Relaxed point defects in Y7IrO12 (R-3)

Each is one defect in a periodic cell, named by the atoms that it adds and removes. Nearby atoms may have rearranged, and its site needn't be the most stable one. Unless it was free, the lattice is the bulk crystal's, which may come from another functional.

Ir in place of one O atom (Ir4O35Y21, charge +2, atomic moments summing to 0.9 μB), loosely relaxed in r2SCAN:
60
Lattice="4.9108 -8.5058 0 -4.9108 -8.5058 0 0 0 -10.1103" pbc="T T T"
Ir -0.007 -16.989 -9.997
O -1.282 -12.859 -9.465
O 2.031 -11.565 -9.481
O -0.637 -9.552 -9.449
O 3.015 -8.28 -9.091
O 0.596 -1.762 -9.101
Y -2.204 -5.076 -8.743
Y 0.808 -7.97 -8.596
Y 1.484 -3.831 -8.64
Y -1.044 -14.787 -8.45
Y 0.043 -11.4 -8.409
Y -2.527 -9.122 -8.438
Y 3.385 -10.307 -8.19
O 1.679 -5.97 -7.891
O -1.445 -7.053 -7.73
O -0.65 -3.948 -7.736
O 0.826 -13.449 -7.562
O -1.995 -11.075 -7.443
O 1.227 -9.799 -7.364
Ir -3.534 -6.919 -7.085
Ir -0.061 -5.684 -6.72
O -0.562 -15.19 -6.233
O -2.982 -8.753 -6.224
O 3.637 -10.038 -6.037
O 1.113 -4.361 -5.657
O 0.638 -7.302 -5.628
O -1.655 -5.384 -5.436
Y -2.368 -11.009 -5.273
Y 1.518 -9.439 -5.208
Y 0.949 -13.557 -5.011
Y -0.019 -0.047 -4.995
Y 2.435 -6.064 -4.886
Y -0.819 -3.376 -4.859
Y -1.509 -7.578 -4.833
O -1.096 -12.728 -4.525
O -0.691 -9.692 -4.516
O 1.784 -11.555 -4.447
O 0.809 -1.879 -4.057
O 2.934 -8.136 -4.048
O -3.695 -6.981 -3.969
Ir -0.014 -11.312 -3.399
O -1.288 -7.268 -2.692
O 2.022 -5.955 -2.735
O -0.697 -3.758 -2.706
O 0.669 -13.007 -2.38
O -1.751 -11.054 -2.274
O 1.083 -9.908 -2.318
Y 2.522 -8.087 -1.835
Y -3.406 -6.661 -1.847
Y 0.005 -5.667 -1.771
Y 0.867 -2.245 -1.842
Y 2.396 -11.659 -1.589
Y -1.524 -13.172 -1.526
Y -0.839 -9.077 -1.495
O 3.821 -9.835 -1.307
O -0.655 -15.27 -0.903
O -3.076 -8.714 -0.852
O -2.007 -5.358 -0.738
O 1.242 -4.126 -0.689
O 0.688 -7.509 -0.648

Ir in place of one O atom (Ir4O35Y21, charge -2, atomic moments summing to 0.9 μB), loosely relaxed in r2SCAN:
60
Lattice="4.9108 -8.5058 0 -4.9108 -8.5058 0 0 0 -10.1103" pbc="T T T"
Ir -4.877 -8.487 -10.011
O -1.246 -12.82 -9.505
O 2.042 -11.581 -9.518
O -0.681 -9.524 -9.5
O 3.007 -8.34 -9.189
O 0.679 -1.729 -9.064
Y 0.798 -7.985 -8.695
Y -2.326 -5.232 -8.555
Y 1.493 -3.764 -8.64
Y -1.223 -14.803 -8.547
Y 0.07 -11.364 -8.422
Y 3.392 -10.356 -8.246
Y -2.436 -9.064 -8.215
O 1.583 -5.931 -7.989
O -0.992 -7.033 -7.855
Ir -3.966 -7.118 -7.757
O -0.596 -3.987 -7.782
O -1.944 -11.171 -7.359
O 1.234 -9.703 -7.399
O 1.148 -12.678 -7.159
Ir 0.017 -5.665 -6.675
O -0.891 -14.95 -6.115
O 3.625 -10.056 -6.095
O -2.784 -8.99 -5.982
O 0.649 -7.316 -5.562
O 1.112 -4.274 -5.531
O -1.627 -5.402 -5.392
Y 0.891 -13.596 -5.268
Y 0.024 -16.943 -5.244
Y -2.367 -11.004 -5.151
Y 1.538 -9.463 -5.232
Y -1.544 -7.556 -4.871
Y 2.369 -6.045 -4.808
Y -0.854 -3.369 -4.847
O -1.068 -12.762 -4.376
O -0.6 -9.709 -4.425
O 1.812 -11.574 -4.331
O 2.961 -8.193 -4.056
O -3.704 -6.98 -4.02
O 0.705 -1.821 -4.049
Ir 0.018 -11.346 -3.32
O -1.3 -7.247 -2.702
O -0.675 -3.847 -2.716
O 2.002 -5.999 -2.65
O -1.802 -11.065 -2.323
O 0.648 -13.02 -2.234
O 1.087 -9.935 -2.238
Y 0.827 -2.222 -1.877
Y 2.566 -8.169 -1.85
Y -3.421 -6.655 -1.842
Y -0.013 -5.689 -1.692
Y -1.527 -13.181 -1.558
Y 2.412 -11.73 -1.571
Y -0.877 -9.085 -1.539
O 3.772 -9.962 -1.368
O -0.692 -15.299 -0.951
O -3.117 -8.748 -1.023
O 0.7 -7.567 -0.73
O -2.001 -5.399 -0.665
O 1.245 -4.108 -0.685

One interstitial O atom (Ir8O97Y56, charge -2), relaxed in r2SCAN:
161
Lattice="9.8217 5.6705 6.7402 -9.8217 5.6705 6.7402 0 -11.3411 6.7402" pbc="T T T"
O -0.002 0 2.663
O -1.381 -1.707 4.148
O 2.167 -0.341 4.148
O -0.79 2.049 4.147
O 1.109 -4.296 4.518
O -4.277 1.187 4.518
O 3.164 3.11 4.518
Y -0.001 0.001 4.844
Y 2.539 -2.436 4.878
Y -3.382 -0.981 4.878
Y 0.838 3.42 4.878
Y -0.857 -3.457 5.272
Y 3.42 0.989 5.273
Y -2.568 2.471 5.273
O -3.193 -3.134 5.663
O 4.309 -1.196 5.663
O -1.12 4.332 5.662
O 0.726 -1.883 6.042
O -1.996 0.312 6.042
O 1.265 1.572 6.042
Ir -4.922 -2.855 6.769
Ir 4.932 -2.833 6.768
Ir -0.014 5.69 6.768
O 1.162 -9.86 7.445
O -1.241 -7.333 7.417
O 1.977 -5.962 7.384
O -0.734 -3.838 7.431
O -6.154 1.268 7.384
O 3.688 1.285 7.431
O -2.959 2.554 7.431
O 6.969 2.594 7.417
O -9.122 3.923 7.444
O -5.733 4.741 7.417
O 4.172 4.695 7.384
O 7.956 5.938 7.446
O -4.256 -4.495 7.889
O 3.169 -2.568 7.866
O -3.811 -1.461 7.867
O 6.019 -1.436 7.889
O 0.638 4.031 7.867
O -1.767 5.932 7.89
Y 2.529 -8.133 8.16
Y 0.855 -2.263 8.194
Y -2.39 0.391 8.194
Y -8.311 1.876 8.16
Y 1.531 1.875 8.194
Y 5.777 6.258 8.16
Y -3.354 -6.7 8.252
Y 7.477 0.448 8.252
Y -4.127 6.254 8.252
Y -0.006 -5.747 8.424
Y -4.977 2.878 8.423
Y 4.978 2.871 8.423
Y 3.372 -4.71 8.598
Y -2.517 -3.236 8.607
Y -5.768 -0.566 8.598
Y 4.059 -0.56 8.608
Y -1.546 3.798 8.607
Y 2.391 5.278 8.598
Y -0.769 -9.327 8.675
Y 8.46 3.999 8.676
Y -7.695 5.33 8.676
O -3.154 -8.828 8.98
O 4.242 -6.856 8.982
O -1.096 -1.377 8.953
O 1.738 -0.258 8.952
O -8.061 -0.247 8.982
O -0.647 1.637 8.953
O 9.22 1.685 8.982
O -6.071 7.144 8.981
O 3.814 7.104 8.982
O 0.782 -7.618 9.425
O 1.228 -4.115 9.428
O -4.18 0.993 9.429
O -6.991 3.132 9.425
O 2.948 3.123 9.429
O 6.204 4.488 9.425
O -1.981 -5.401 9.451
O 5.665 0.988 9.452
O -3.69 4.414 9.452
Ir 4.884 -8.499 10.105
Ir -9.805 0.019 10.105
Ir -0.001 0 10.084
Ir 4.916 8.481 10.105
O 3.616 -4.385 10.75
O -6.122 -4.388 10.767
O -2.887 -3.134 10.774
O 6.859 -3.106 10.767
O -5.609 -0.94 10.75
O 4.155 -0.931 10.774
O -1.273 4.066 10.774
O 1.988 5.327 10.75
O -0.742 7.495 10.767
O -3.835 -7.112 11.222
O 5.971 -7.13 11.243
O -9.163 -1.607 11.242
O 0.642 -1.635 11.221
O 8.075 0.237 11.222
O -1.739 0.261 11.222
O 1.093 1.375 11.222
O -4.245 6.876 11.222
O 3.188 8.738 11.243
Y -2.4 -5.295 11.615
Y 7.373 -5.283 11.626
Y 1.5 -3.784 11.581
Y -8.264 -3.745 11.626
Y -4.029 0.592 11.581
Y 5.783 0.57 11.615
Y 2.525 3.193 11.58
Y -3.387 4.726 11.615
Y 0.886 9.028 11.626
Y -4.88 -2.822 11.765
Y 4.881 -2.814 11.765
Y -0.006 5.636 11.764
Y -5.803 -6.247 11.998
Y 4.01 -6.235 11.964
Y -1.514 -1.865 12.001
Y 8.31 -1.899 11.998
Y -7.407 -0.357 11.964
Y 2.369 -0.377 12.002
Y -0.86 2.242 12.001
Y 3.392 6.593 11.964
Y -2.512 8.148 11.998
O -8.078 -5.929 12.136
O 9.171 -4.029 12.137
O -1.098 9.959 12.137
O 1.725 -5.9 12.368
O -0.662 -4.016 12.379
O 3.806 1.437 12.379
O -5.975 1.456 12.369
O -3.149 2.58 12.379
O 4.246 4.446 12.369
O -4.185 -4.697 12.821
O 5.534 -4.678 12.76
O -6.82 -2.455 12.76
O 2.895 -2.526 12.801
O 6.159 -1.273 12.821
O -3.638 -1.245 12.801
O 0.738 3.772 12.801
O -1.978 5.973 12.822
O 1.282 7.133 12.761
O -1.25 -1.557 14.163
O 1.971 -0.302 14.163
O -0.726 1.861 14.163
O 1.1 -4.284 14.627
O -4.263 1.189 14.626
O 3.158 3.097 14.627
Y 2.513 -2.466 14.975
Y -3.395 -0.945 14.975
Y 0.877 3.412 14.975
Y -0.002 0.001 15.244
Y -0.878 -3.418 15.364
Y 3.396 0.95 15.364
Y -2.523 2.469 15.364
O -3.193 -3.083 15.708
O 4.264 -1.222 15.708
O -1.076 4.307 15.707
O 0.736 -1.902 16.181
O -2.018 0.312 16.181
O 1.276 1.591 16.181
Ir -0.002 0.001 19.955
